Relaxed surfaces of Ge4CoMn11 (Pmm2)

Miller indices refer to the conventional cell with roughly a = 4.4 Å, b = 5.5 Å, c = 9.3 Å. A slab's termination, or an adsorbate's site, needn't be the most stable one. Unless it was free, the lattice is the bulk crystal's, which may come from another functional.

A (011) slab (3 Co, 12 Ge and 33 Mn atoms, net moment 60 μB), relaxed in r2SCAN with the first 16 atoms held:
48
Lattice="4.3856 0 0 0 10.752 0 0 0 26.8318" pbc="T T F"
Mn 2.193 0.079 11.821
Ge 2.193 2.775 11.831
Mn 2.193 5.533 11.807
Ge 2.193 8.139 11.838
Mn 0 4.101 12.64
Mn 0 1.337 12.665
Co 0 6.673 12.689
Mn 0 9.364 12.676
Mn 2.193 6.872 14.116
Mn 2.193 9.555 14.135
Mn 2.193 1.445 14.176
Mn 2.193 4.119 14.17
Mn 0 5.438 14.945
Ge 0 2.709 14.987
Ge 0 8.111 14.972
Mn 0 10.726 15.025
Mn 2.193 2.77 7
Mn 2.193 8.041 7.039
Ge 2.193 5.359 7.051
Ge 2.193 10.699 7.115
Mn 0 1.258 7.858
Mn 0 6.449 7.908
Mn 0 9.321 7.904
Co 0 3.806 8.083
Mn 2.193 1.409 9.405
Mn 2.193 4.154 9.399
Mn 2.193 6.807 9.396
Mn 2.193 9.492 9.499
Mn 0 2.683 10.279
Ge 0 5.364 10.294
Mn 0 7.978 10.328
Ge 0 10.738 10.318
Ge 2.193 0.093 16.541
Mn 2.193 2.777 16.5
Ge 2.193 5.488 16.491
Mn 2.193 8.242 16.522
Mn 0 4.061 17.333
Mn 0 6.803 17.312
Mn 0 1.296 17.393
Co 0 9.411 17.364
Mn 2.193 4.227 18.854
Mn 2.193 9.62 18.862
Mn 2.193 1.481 18.979
Mn 2.193 6.839 19.019
Mn 0 8.203 19.635
Ge 0 0.081 19.72
Ge 0 5.434 19.657
Mn 0 2.777 19.78

A (001) slab (2 Co, 8 Ge and 22 Mn atoms, net moment 37.2 μB), relaxed in r2SCAN with the first 16 atoms held:
32
Lattice="4.3856 0 0 0 5.3948 0 0 0 31.2518" pbc="T T F"
Ge 0 2.697 11.76
Co 0 0 11.859
Mn 2.193 1.335 12.402
Mn 2.193 4.06 12.402
Mn 0 1.333 14.059
Mn 0 4.062 14.059
Mn 2.193 0 14.811
Ge 2.193 2.697 14.8
Ge 0 0 16.441
Mn 0 2.697 16.462
Mn 2.193 1.336 17.127
Mn 2.193 4.059 17.127
Mn 0 1.34 18.826
Mn 0 4.055 18.826
Mn 2.193 2.697 19.392
Ge 2.193 0 19.464
Ge 0 0 7.031
Mn 0 2.697 7.313
Mn 2.193 1.325 7.69
Mn 2.193 4.07 7.69
Mn 0 1.326 9.551
Mn 0 4.069 9.551
Mn 2.193 2.697 10.007
Ge 2.193 0 10.152
Co 0 0 21.148
Ge 0 2.697 21.06
Mn 2.193 1.342 21.705
Mn 2.193 4.052 21.705
Mn 0 1.359 23.374
Mn 0 4.035 23.374
Mn 2.193 0 24.162
Ge 2.193 2.697 24.195

A (100) slab (3 Co, 12 Ge and 33 Mn atoms, net moment 58 μB), relaxed in r2SCAN with the first 16 atoms held:
48
Lattice="5.3948 0 0 0 9.3006 0 0 0 25.2441" pbc="T T F"
Mn 1.333 0.745 11.526
Mn 4.062 0.745 11.526
Ge 0 3.126 11.526
Mn 2.697 3.148 11.526
Mn 1.34 5.511 11.526
Mn 4.055 5.511 11.526
Ge 2.697 7.747 11.526
Co 0 7.845 11.526
Mn 0 1.497 13.718
Ge 2.697 1.486 13.718
Mn 1.336 3.813 13.718
Mn 4.059 3.813 13.718
Mn 2.697 6.078 13.718
Ge 0 6.15 13.718
Mn 1.335 8.389 13.718
Mn 4.06 8.389 13.718
Ge 0 3.124 6.974
Ge 2.697 7.782 7.026
Mn 1.34 0.712 7.055
Mn 4.055 0.712 7.055
Mn 1.329 5.521 7.051
Mn 4.066 5.521 7.051
Mn 2.697 3.152 7.151
Co 0 7.779 7.36
Mn 0 1.515 9.278
Ge 2.697 1.48 9.313
Mn 1.333 3.81 9.309
Mn 4.062 3.81 9.309
Ge 0 6.139 9.342
Mn 2.697 6.114 9.278
Mn 1.33 8.406 9.35
Mn 4.064 8.406 9.35
Mn 1.338 0.736 15.912
Mn 4.057 0.736 15.912
Ge 0 3.124 15.939
Mn 1.333 5.516 15.934
Mn 4.062 5.516 15.934
Ge 2.697 7.749 15.916
Co 0 7.827 15.902
Mn 2.697 3.108 15.952
Mn 2.697 6.102 18.135
Mn 1.341 8.422 18.107
Mn 4.054 8.422 18.107
Mn 0 1.463 18.15
Mn 1.338 3.804 18.18
Mn 4.056 3.804 18.18
Ge 0 6.145 18.229
Ge 2.697 1.463 18.264

A (021) slab (4 Co, 16 Ge and 44 Mn atoms, net moment 82.9 μB), relaxed in r2SCAN with the first 28 atoms held:
64
Lattice="4.3856 0 0 0 19.3678 0 0 0 26.3754" pbc="T T F"
Mn 2.193 2.75 11.004
Mn 2.193 12.442 11.031
Mn 0 1.158 11.463
Mn 0 10.851 11.494
Mn 2.193 5.35 11.669
Ge 2.193 14.964 11.689
Ge 0 3.747 12.134
Co 0 13.336 12.161
Mn 2.193 7.904 12.346
Mn 2.193 17.581 12.321
Mn 0 6.272 12.815
Mn 0 15.95 12.798
Ge 2.193 0.827 12.981
Mn 2.193 10.5 12.984
Ge 0 8.935 13.438
Mn 0 18.599 13.444
Mn 2.193 3.51 13.621
Mn 2.193 13.186 13.595
Mn 0 1.919 14.085
Mn 0 11.594 14.054
Ge 2.193 6.031 14.28
Mn 2.193 15.785 14.26
Ge 0 14.182 14.725
Co 0 4.403 14.752
Mn 2.193 8.648 14.912
Mn 2.193 18.339 14.936
Mn 0 7.018 15.389
Mn 0 16.707 15.406
Mn 2.193 16.181 7.129
Mn 0 14.474 7.627
Ge 2.193 18.699 7.78
Mn 0 17.17 8.217
Mn 2.193 2.056 8.343
Mn 0 0.405 8.814
Ge 2.193 4.54 9.036
Mn 2.193 14.217 9.026
Co 0 2.822 9.636
Ge 0 12.726 9.584
Mn 2.193 7.151 9.672
Mn 2.193 16.893 9.808
Mn 0 5.413 10.108
Mn 2.193 0.114 10.335
Mn 0 15.252 10.277
Ge 2.193 9.713 10.435
Mn 0 8.205 10.814
Ge 0 17.906 10.875
Ge 2.193 11.261 15.56
Mn 2.193 1.515 15.704
Ge 0 0.018 15.976
Mn 0 9.668 16.028
Mn 2.193 4.261 16.236
Mn 2.193 13.892 16.199
Mn 0 2.696 16.67
Mn 0 12.317 16.659
Ge 2.193 16.424 16.849
Mn 2.193 6.776 16.969
Co 0 14.774 17.264
Ge 0 5.25 17.357
Mn 2.193 9.474 17.534
Mn 0 7.834 18.084
Mn 2.193 11.977 18.341
Ge 0 10.438 18.604
Mn 2.193 14.757 18.734
Mn 0 13.18 19.215
